Relaxed crystal structures

CuMnTeO6 (Pna21), relaxed in r2SCAN+U:
{"group": "Pna2_1", "cell": {"a": 9.138, "b": 8.907, "c": 4.598}, "sites": [["Cu", "4a", 0.1217, 0.2564, 0], ["Mn", "4a", 0.1162, 0.5837, -0.0083], ["Te", "4a", 0.1339, 0.9196, 0.999], ["O", "4a", 0.2809, 0.2495, 0.3121], ["O", "4a", 0.9683, 0.2477, 0.6763], ["O", "4a", 0.0262, 0.4239, 0.1969], ["O", "4a", 0.2267, 0.4307, 0.8039], ["O", "4a", 0.0186, 0.0739, 0.1952], ["O", "4a", 0.225, 0.085, 0.8038]]}

CuFeTeO5F (Pna21), relaxed in r2SCAN+U:
{"group": "Pna2_1", "cell": {"a": 9.126, "b": 9.339, "c": 4.598}, "sites": [["Cu", "4a", 0.1311, 0.2497, 0], ["Fe", "4a", 0.1368, 0.5846, 0.0139], ["Te", "4a", 0.1282, 0.9124, 0.0195], ["O", "4a", 0.2777, 0.2558, 0.3176], ["O", "4a", 0.9734, 0.2437, 0.7001], ["F", "4a", 0.0172, 0.4322, 0.2112], ["O", "4a", 0.2256, 0.418, 0.8132], ["O", "4a", 0.0284, 0.0758, 0.2209], ["O", "4a", 0.2244, 0.0636, 0.8248]]}

CuFeTaO4F2 (Pna21), relaxed in r2SCAN+U:
{"group": "Pna2_1", "cell": {"a": 9.23, "b": 9.424, "c": 4.647}, "sites": [["Cu", "4a", 0.1253, 0.2414, 0], ["Fe", "4a", 0.1235, 0.5987, 0.0289], ["Ta", "4a", 0.1235, 0.9118, 0.9698], ["O", "4a", 0.2757, 0.2529, 0.3032], ["O", "4a", 0.9736, 0.2413, 0.7064], ["F", "4a", 0.0147, 0.4291, 0.2006], ["F", "4a", 0.2204, 0.4201, 0.804], ["O", "4a", 0.0325, 0.0701, 0.2131], ["O", "4a", 0.2325, 0.063, 0.8048]]}

CuMnTeO5F (Pna21), relaxed in r2SCAN+U:
{"group": "Pna2_1", "cell": {"a": 9.435, "b": 8.974, "c": 4.767}, "sites": [["Mn", "4a", 0.1235, 0.2566, 0], ["Cu", "4a", 0.1398, 0.5932, 0.9967], ["Te", "4a", 0.1285, 0.917, 0.0262], ["O", "4a", 0.274, 0.2681, 0.3183], ["O", "4a", 0.9685, 0.2473, 0.69], ["F", "4a", 0.0312, 0.4206, 0.1594], ["O", "4a", 0.2306, 0.4236, 0.8093], ["O", "4a", 0.0211, 0.0786, 0.2207], ["O", "4a", 0.2095, 0.0888, 0.849]]}

CuMnSbO4F2 (Pna21), relaxed in r2SCAN+U:
{"group": "Pna2_1", "cell": {"a": 9.282, "b": 9.337, "c": 4.618}, "sites": [["Mn", "4a", 0.1337, 0.2559, 0], ["Cu", "4a", 0.1266, 0.5852, 0.9728], ["Sb", "4a", 0.1159, 0.9014, 0.022], ["O", "4a", 0.2827, 0.2504, 0.2983], ["O", "4a", 0.9882, 0.2552, 0.6982], ["F", "4a", 0.0367, 0.4326, 0.177], ["O", "4a", 0.2312, 0.411, 0.8066], ["O", "4a", 0.0293, 0.0819, 0.1954], ["F", "4a", 0.2175, 0.061, 0.8161]]}

CuMnWO5F (Pna21), relaxed in r2SCAN+U:
{"group": "Pna2_1", "cell": {"a": 9.166, "b": 9.25, "c": 4.611}, "sites": [["Mn", "4a", 0.1133, 0.2528, 0], ["Cu", "4a", 0.1379, 0.5961, 1.0252], ["W", "4a", 0.1393, 0.9213, 0.0239], ["O", "4a", 0.2594, 0.2931, 0.2987], ["O", "4a", 0.9635, 0.2362, 0.703], ["F", "4a", 0.0025, 0.3984, 0.1892], ["O", "4a", 0.2202, 0.436, 0.809], ["O", "4a", 0.0216, 0.0676, 0.2276], ["O", "4a", 0.2152, 0.0954, 0.8345]]}

CuMnTeO4F2 (Pna21), relaxed in r2SCAN+U:
{"group": "Pna2_1", "cell": {"a": 9.578, "b": 9.355, "c": 4.754}, "sites": [["Mn", "4a", 0.1273, 0.2697, 0], ["Cu", "4a", 0.1272, 0.5993, 0.9602], ["Te", "4a", 0.1192, 0.9102, 0.0256], ["O", "4a", 0.2859, 0.2694, 0.3062], ["O", "4a", 0.9753, 0.247, 0.6806], ["F", "4a", 0.0384, 0.4466, 0.1661], ["O", "4a", 0.2358, 0.4337, 0.7839], ["O", "4a", 0.0188, 0.0728, 0.206], ["F", "4a", 0.2076, 0.0717, 0.8198]]}

CuMnTeO5F (Pna21), relaxed in HSE06:
{"group": "Pna2_1", "cell": {"a": 9.472, "b": 8.938, "c": 4.766}, "sites": [["Mn", "4a", 0.1249, 0.2564, 0], ["Cu", "4a", 0.1409, 0.5934, 0.9959], ["Te", "4a", 0.1271, 0.9169, 0.0285], ["O", "4a", 0.2764, 0.2691, 0.3186], ["O", "4a", 0.9682, 0.2468, 0.6919], ["F", "4a", 0.035, 0.4204, 0.1581], ["O", "4a", 0.2315, 0.4231, 0.8071], ["O", "4a", 0.022, 0.0777, 0.2254], ["O", "4a", 0.207, 0.0883, 0.8522]]}
